Relaxed surfaces of RuBiS (P21/c)

Miller indices refer to the conventional cell with roughly a = 6.4 Å, b = 6.3 Å, c = 6.4 Å, beta = 112.5°. A slab's termination, or an adsorbate's site, needn't be the most stable one. Unless it was free, the lattice is the bulk crystal's, which may come from another functional.

A (010) slab (8 Bi, 8 Ru and 8 S atoms), relaxed in r2SCAN:
24
Lattice="6.3671 0 0 -2.3911 5.9237 0 0 0 25.5552" pbc="T T F"
Bi 3.992 3.802 7.149
S 1.809 0.9 7.27
Ru 3.896 1.141 8.114
Ru -0.031 4.862 8.332
Bi -0.033 2.122 8.822
S 2.259 5.052 8.921
S -0.968 5.05 10.334
Bi 3.185 2.077 10.435
Ru 3.222 4.755 11.097
Ru 0.785 1.133 11.322
Bi 0.801 3.828 12.029
S 4.94 0.82 12.07
S 1.756 0.82 13.486
Bi 3.985 3.828 13.526
Ru 3.969 1.133 14.233
Ru 0.038 4.755 14.459
Bi 0.001 2.077 15.12
S 2.215 5.05 15.221
S -0.925 5.052 16.634
Bi 3.15 2.122 16.733
Ru 3.153 4.862 17.223
Ru 0.713 1.141 17.442
S 4.993 0.9 18.285
Bi 0.808 3.802 18.406

A (11-1) slab (12 Bi, 12 Ru and 12 S atoms), relaxed in r2SCAN:
36
Lattice="7.1343 0 0 -3.5483 8.1991 0 0 0 26.1968" pbc="T T F"
S 1.774 1.436 7.393
Bi 5.427 1.915 7.571
Bi 3.625 6.359 8.304
S -0.075 6.568 8.482
Ru 3.151 0.594 8.98
Ru -1.318 4.712 9.049
Ru 0.405 0.845 9.133
Ru 1.333 4.989 9.32
Bi 3.457 3.307 9.624
S 0.122 3.089 9.847
Bi 5.301 0.398 10.67
S 1.873 0.293 10.866
S 1.72 5.936 11.299
Bi -1.76 5.842 11.43
S 3.458 3.105 12.395
Bi 0.048 2.964 12.534
Ru 2.163 1.287 13.007
Ru 3.163 5.366 13.033
Ru 4.934 1.476 13.19
Ru 0.386 5.597 13.164
Bi 3.501 7.998 13.663
S 0.091 7.857 13.802
Bi -1.826 5.12 14.767
S 1.828 5.026 14.898
S 5.224 2.471 15.331
Bi 1.796 2.365 15.527
S 3.427 7.873 16.35
Bi 0.091 7.655 16.573
Ru 2.216 5.973 16.877
Ru -0.443 1.918 17.063
Ru -2.268 6.25 17.148
Ru 3.945 2.169 17.217
S 3.623 4.394 17.714
Bi -0.076 4.603 17.893
Bi 1.67 0.848 18.626
S 5.323 1.327 18.804

A (100) slab (8 Bi, 8 Ru and 8 S atoms), relaxed in r2SCAN:
24
Lattice="6.267 0 0 0 6.3671 0 0 0 24.5436" pbc="T T F"
Bi 0.799 0.775 7.175
Bi 2.335 3.959 7.175
Ru 6.197 3.09 8.219
Ru 3.204 6.273 8.219
S 3.976 2.162 8.417
S 5.425 5.345 8.417
S 0.875 2.509 10.135
S 2.258 5.692 10.135
Ru 3.009 1.553 10.448
Ru 0.125 4.736 10.448
Bi 5.447 0.779 11.396
Bi 3.953 3.962 11.396
Bi 2.314 1.599 13.148
Bi 0.82 4.782 13.148
Ru 6.142 0.824 14.095
Ru 3.258 4.008 14.095
S 5.392 3.052 14.408
S 4.009 6.235 14.408
S 0.842 0.216 16.127
S 2.291 3.399 16.127
Ru 0.07 2.471 16.325
Ru 3.063 5.654 16.325
Bi 3.932 1.602 17.368
Bi 5.468 4.786 17.368

A (21-1) slab (16 Bi, 16 Ru and 16 S atoms), relaxed in r2SCAN:
48
Lattice="8.9339 0 0 -1.5627 9.3666 0 0 0 26.2961" pbc="T T F"
S 8.194 3.397 7.35
S 2.976 3.851 8.192
Bi 7.291 6.119 8.231
Ru 0.834 4.55 8.443
Ru 5.02 4.722 8.718
Bi 6.528 0.37 8.772
Bi 1.745 7.053 8.904
Bi 1.728 0.863 9.361
Ru 4.124 2.327 9.478
Ru 8.309 2.442 9.472
S 6.192 3.291 9.948
S 4.225 6.312 10.034
S 0.491 4.193 10.604
S 7.46 7.165 10.771
Ru 5.27 8.028 11.142
Bi 4.516 0.135 11.194
Ru 0.6 8.119 11.212
Bi 2.901 3.412 11.598
Bi 7.896 1.059 11.861
Ru -0.33 5.694 12.209
Ru 3.943 5.867 12.313
Bi 6.23 4.368 12.382
S 1.755 6.685 12.585
S 1.349 0.266 12.892
S 5.034 7.666 13.404
S 4.629 1.247 13.711
Bi 0.153 3.564 13.914
Ru 2.44 2.065 13.983
Ru 6.713 2.238 14.087
Bi 7.421 6.873 14.435
Bi 3.482 4.52 14.698
Bi 1.867 7.797 15.103
Ru 4.22 9.179 15.084
Ru -0.449 9.27 15.154
S 7.857 0.767 15.526
S 5.892 3.739 15.692
S 2.159 1.62 16.263
S 0.191 4.641 16.348
Ru 7.009 5.49 16.825
Ru 2.26 5.605 16.818
Bi 4.655 7.069 16.935
Bi 4.638 0.879 17.392
Bi -0.145 7.563 17.524
Ru 1.363 3.21 17.578
Ru 5.55 3.382 17.853
Bi 8.026 1.813 18.065
S 3.407 4.081 18.104
S 7.123 4.536 18.946
